Relaxed structures: C2/c Ta2O5(100) on R-3c Ga2O3(01-12)

1 cell of Ta2O5(100) on 1 of Ga2O3(01-12), with [010] along [2-1-10]; the film is strained by +3.0% and −3.5% in the plane and −0.1% along its normal. The learned potential PET-MAD placed the film on the substrate, for up to three pairs of terminations. DFT then relaxed up to 6 Å on each side of the interface, with the rest of the substrate held and the rest of the film rigid, and the same atoms of each slab alone.

The strained slab of C2/c Ta2O5(100) alone (30 O and 12 Ta atoms), relaxed in r2SCAN+rVV10:
42
Lattice="4.9855 0 0 0 5.3197 0 0 0 30.72" pbc="T T F"
O 3.933 1.829 6.574
O 3.534 4.488 6.574
Ta 2.607 0.676 7.343
O 1.431 2.199 7.288
Ta 4.862 3.337 7.343
O 1.05 4.859 7.286
O 3.156 0.569 9.151
O 4.315 3.23 9.152
O 0.926 1.33 10.525
O 1.56 3.99 10.526
Ta 2.508 0.206 10.898
Ta 4.965 2.866 10.897
O 3.356 1.964 11.696
O 4.117 4.624 11.696
O 1.617 0.297 12.825
O 0.871 2.955 12.825
Ta 2.461 2.066 13.63
Ta 0.028 4.725 13.629
O 4.014 0.894 14.014
O 3.461 3.553 14.017
O 1.747 1.687 15.363
O 0.743 4.348 15.363
O 4.011 2.48 16.711
O 3.463 5.14 16.712
Ta 2.46 1.306 17.094
Ta 0.028 3.966 17.093
O 0.872 0.415 17.903
O 1.618 3.075 17.902
O 3.364 1.425 19.021
O 4.11 4.087 19.021
Ta 4.969 0.529 19.821
Ta 2.507 3.188 19.822
O 0.923 2.06 20.206
O 1.564 4.718 20.204
O 4.324 0.14 21.563
O 3.149 2.801 21.565
Ta 4.865 0.047 23.375
Ta 2.601 2.708 23.376
O 1.431 1.169 23.465
O 1.045 3.828 23.471
O 3.923 1.539 24.146
O 3.539 4.2 24.146
